Relaxed structures: P6/mmm ZrB2(0001) on Fm-3m Pt(111)

3 cells of ZrB2(0001) on 4 of Pt(111), with [01-10] along [10-1]; the film is strained by +1.5% and +1.5% in the plane and −0.7% along its normal. The learned potential PET-MAD placed the film on the substrate, for up to three pairs of terminations. DFT then relaxed up to 6 Å on each side of the interface, with the rest of the substrate held and the rest of the film rigid, and the same atoms of each slab alone.

The interface (24 B, 24 Pt and 12 Zr atoms), relaxed in r2SCAN+rVV10:
60
Lattice="5.5655 0 0 -2.7828 4.8199 0 0 0 40.32" pbc="T T F"
Pt 1.393 0.808 7.203
Pt 4.176 0.808 7.203
Pt 0.002 3.218 7.203
Pt 2.785 3.218 7.203
Pt 0.001 1.607 9.494
Pt 2.784 1.607 9.494
Pt -1.39 4.017 9.494
Pt 1.392 4.017 9.494
Pt 0 0 11.745
Pt 2.783 0 11.745
Pt -1.391 2.41 11.745
Pt 1.391 2.41 11.745
Pt 1.371 0.83 13.992
Pt 4.156 0.83 13.993
Pt -0.018 3.243 13.998
Pt 2.764 3.236 13.995
Pt 2.769 1.639 16.285
Pt -0.013 1.687 16.269
Pt -1.398 4.053 16.273
Pt 1.37 4.053 16.275
Pt -0.002 0.097 18.446
Pt -1.415 2.463 18.715
Pt 1.422 2.465 18.713
Pt -0.006 4.818 18.701
Zr 2.803 1.43 20.997
Zr 0.016 3.034 20.999
Zr 2.805 4.599 20.985
B 0.944 1.414 22.697
B 4.659 1.416 22.697
B 1.875 3.026 22.71
B 3.729 3.025 22.711
B -0.909 4.634 22.704
B 0.949 4.631 22.702
Zr 2.802 1.419 24.469
Zr 0.02 3.025 24.469
Zr 2.802 4.633 24.474
B 0.947 1.419 26.225
B 4.657 1.419 26.225
B 1.875 3.026 26.225
B 3.73 3.026 26.225
B -0.908 4.633 26.225
B 0.947 4.633 26.225
Zr 2.802 1.419 27.987
Zr 0.019 3.026 27.987
Zr 2.802 4.633 27.987
B 0.947 1.419 29.734
B 4.657 1.419 29.734
B 1.874 3.025 29.734
B 3.729 3.025 29.734
B -0.909 4.632 29.734
B 0.947 4.632 29.734
Zr 2.801 1.417 31.514
Zr 0.018 3.024 31.514
Zr 2.801 4.63 31.514
B 0.946 1.415 33.12
B 4.657 1.418 33.117
B 1.874 3.025 33.117
B 3.729 3.022 33.12
B -0.909 4.631 33.117
B 0.946 4.629 33.12

The strained slab of P6/mmm ZrB2(0001) alone (24 B and 12 Zr atoms), relaxed in r2SCAN+rVV10:
36
Lattice="5.5655 0 0 -2.7828 4.8199 0 0 0 25.6" pbc="T T F"
Zr 2.809 1.47 6.769
Zr 0.026 3.076 6.769
Zr 2.809 4.683 6.769
B 0.954 1.47 8.447
B 4.663 1.469 8.447
B 1.88 3.076 8.447
B 3.737 3.077 8.447
B -0.902 4.682 8.447
B 0.954 4.684 8.447
Zr 2.809 1.47 10.212
Zr 0.026 3.076 10.212
Zr 2.809 4.683 10.212
B 0.954 1.47 11.968
B 4.664 1.47 11.968
B 1.881 3.076 11.968
B 3.736 3.076 11.968
B -0.902 4.683 11.968
B 0.954 4.683 11.968
Zr 2.809 1.47 13.73
Zr 0.026 3.076 13.73
Zr 2.809 4.683 13.73
B 0.953 1.469 15.478
B 4.663 1.469 15.478
B 1.881 3.075 15.478
B 3.736 3.075 15.478
B -0.902 4.682 15.478
B 0.953 4.682 15.478
Zr 2.808 1.467 17.258
Zr 0.025 3.074 17.258
Zr 2.808 4.68 17.258
B 0.953 1.466 18.863
B 4.663 1.468 18.861
B 1.881 3.075 18.861
B 3.736 3.072 18.863
B -0.902 4.682 18.861
B 0.953 4.679 18.863

The interface (24 B, 24 Pt and 12 Zr atoms), relaxed in r2SCAN+rVV10:
60
Lattice="5.5655 0 0 -2.7828 4.8199 0 0 0 40.32" pbc="T T F"
Pt 1.393 0.808 7.389
Pt 4.176 0.808 7.389
Pt 0.002 3.218 7.389
Pt 2.785 3.218 7.389
Pt 0.001 1.607 9.68
Pt 2.784 1.607 9.68
Pt -1.39 4.017 9.68
Pt 1.392 4.017 9.68
Pt 0 0 11.932
Pt 2.783 0 11.932
Pt -1.391 2.41 11.932
Pt 1.391 2.41 11.932
Pt 1.374 0.82 14.179
Pt 4.154 0.816 14.188
Pt -0.012 3.222 14.179
Pt 2.761 3.222 14.179
Pt -1.404 4.028 16.414
Pt 0.006 1.628 16.473
Pt 2.751 1.629 16.477
Pt 1.38 4.006 16.474
Pt 0.001 0.007 18.715
Pt 2.783 0.004 18.715
Pt -1.388 2.418 18.715
Pt 1.396 2.415 19.366
B 0.463 0.794 20.739
B 2.332 0.795 20.741
B -0.474 2.415 20.739
B 3.267 2.416 20.741
B 0.461 4.035 20.739
B 2.333 4.035 20.74
Zr 4.182 0.807 22.446
Zr -1.385 4.021 22.448
Zr 1.398 2.414 22.451
B 0.472 0.809 24.204
B 2.326 0.809 24.203
B -0.455 2.415 24.203
B 3.253 2.414 24.203
B 0.472 4.02 24.203
B 2.326 4.019 24.204
Zr 4.182 0.808 25.953
Zr 1.399 2.414 25.953
Zr -1.384 4.021 25.953
B 0.471 0.808 27.715
B 2.326 0.808 27.715
B -0.456 2.414 27.715
B 3.254 2.414 27.715
B 0.471 4.021 27.715
B 2.326 4.021 27.715
Zr 4.18 0.806 29.455
Zr 1.397 2.413 29.455
Zr -1.385 4.02 29.455
B 0.469 0.804 31.26
B 2.324 0.805 31.259
B -0.459 2.412 31.259
B 3.252 2.411 31.26
B 0.469 4.018 31.26
B 2.324 4.019 31.259
Zr 4.18 0.808 32.948
Zr 1.397 2.414 32.948
Zr -1.385 4.021 32.948

The strained slab of P6/mmm ZrB2(0001) alone (24 B and 12 Zr atoms), relaxed in r2SCAN+rVV10:
36
Lattice="5.5655 0 0 -2.7828 4.8199 0 0 0 25.6" pbc="T T F"
B 0.479 0.788 6.686
B 2.353 0.821 6.687
B -0.43 2.428 6.687
B 3.262 2.395 6.686
B 0.479 4.002 6.686
B 2.353 4.034 6.687
Zr 4.199 0.805 8.308
Zr 1.416 2.411 8.309
Zr -1.367 4.018 8.308
B 0.489 0.805 10.106
B 2.343 0.804 10.106
B -0.439 2.411 10.106
B 3.271 2.412 10.106
B 0.489 4.018 10.106
B 2.343 4.018 10.106
Zr 4.199 0.805 11.868
Zr 1.416 2.412 11.868
Zr -1.367 4.018 11.868
B 0.488 0.805 13.63
B 2.344 0.805 13.63
B -0.439 2.412 13.63
B 3.271 2.412 13.63
B 0.488 4.018 13.63
B 2.343 4.018 13.63
Zr 4.197 0.803 15.371
Zr 1.415 2.41 15.371
Zr -1.368 4.017 15.371
B 0.486 0.802 17.175
B 2.341 0.802 17.174
B -0.442 2.409 17.174
B 3.269 2.408 17.175
B 0.486 4.015 17.175
B 2.341 4.016 17.174
Zr 4.197 0.805 18.863
Zr 1.414 2.411 18.863
Zr -1.368 4.018 18.863
